Relaxed structures: CdS0.3125Se0.125Te0.5625/CdTe on MgSe0.3125Te0.6875(001)

Each layer is strained to the substrate's lattice, and an alloy is one quasirandom cell.

A superlattice of the two layers (Cd48S6Se4Te38), relaxed in r2SCAN:
96
Lattice="8.8954 0 0 0 8.8954 0 0 0 39.1569" pbc="T T T"
Cd 4.337 4.42 0.719
Cd 0.109 4.453 0.68
Cd 0.133 -0.001 0.78
Cd 4.306 0.03 0.813
S 2.207 0.021 2.294
Te 6.682 0.023 2.34
Se 2.207 4.434 2.293
Te 6.686 4.425 2.253
Cd 2.168 2.163 3.737
Cd 2.213 6.741 3.672
Cd 6.75 2.268 4.027
Cd 6.663 6.631 3.953
Se 0.095 2.269 5.424
Te 4.37 2.258 5.494
Te 0.08 6.639 5.499
Te 4.353 6.626 5.504
Cd 0.008 0.131 6.965
Cd 0.157 4.324 7.118
Cd 4.444 8.89 7.126
Cd 4.268 4.437 7.274
Te 2.169 0.041 8.726
Te 6.726 0.054 8.732
S 2.16 4.387 8.72
Te 6.71 4.4 8.704
Cd 2.07 6.513 10.125
Cd 2.213 2.361 10.294
Cd 6.849 6.666 10.344
Cd 6.673 2.238 10.502
S 0.069 2.248 11.715
S 4.371 2.249 11.704
S 0.09 6.654 11.737
Te 4.383 6.654 11.722
Cd 0.171 0.014 13.021
Cd 0.096 4.442 13.057
Cd 4.263 0.168 13.187
Cd 4.342 4.288 13.232
S 2.163 0.057 14.645
Te 6.715 0.063 14.581
Se 2.163 4.401 14.716
Te 6.721 4.39 14.687
Cd 2.21 6.759 15.997
Cd 2.1 2.145 16.158
Cd 6.666 6.708 16.228
Cd 6.82 2.187 16.404
Te 4.396 2.203 17.809
Te 0.06 6.691 17.819
Te 4.373 6.692 17.804
Se 0.085 2.199 17.902
Cd 0.039 4.38 19.421
Cd 4.425 0.001 19.528
Cd 0.028 0.061 19.469
Cd 4.412 4.445 19.482
Te 6.69 4.436 21.119
Te 2.21 0.01 21.224
Te 6.69 0.01 21.165
Te 2.208 4.437 21.198
Cd 6.691 6.656 22.839
Cd 2.226 2.231 22.916
Cd 6.671 2.238 22.865
Cd 2.211 6.665 22.891
Te 4.463 2.228 24.588
Te 8.881 2.227 24.589
Te 4.465 6.668 24.555
Te 8.883 6.667 24.586
Cd 8.894 4.448 26.29
Cd 4.45 4.459 26.278
Cd 4.45 8.885 26.272
Cd 8.893 8.894 26.284
Te 2.227 -0.001 27.983
Te 6.669 0 27.984
Te 2.227 4.448 27.986
Te 6.669 4.449 27.985
Cd 2.222 2.224 29.694
Cd 6.674 2.225 29.684
Cd 2.224 6.671 29.693
Cd 6.67 6.672 29.682
Te 4.455 2.23 31.389
Te 8.889 2.23 31.398
Te 4.454 6.666 31.389
Te 8.887 6.666 31.388
Cd 4.468 0.002 33.081
Cd 4.472 4.447 33.103
Cd 8.869 4.454 33.109
Cd 8.876 8.891 33.088
Te 2.226 4.458 34.772
Te 2.227 8.888 34.75
Te 6.668 8.885 34.816
Te 6.667 4.454 34.852
Cd 2.222 2.217 36.437
Cd 6.675 2.205 36.537
Cd 2.25 6.683 36.468
Cd 6.646 6.687 36.565
Te 0.044 2.197 38.187
Te 4.405 2.195 38.187
Te 0.042 6.703 38.185
Te 4.404 6.699 38.247
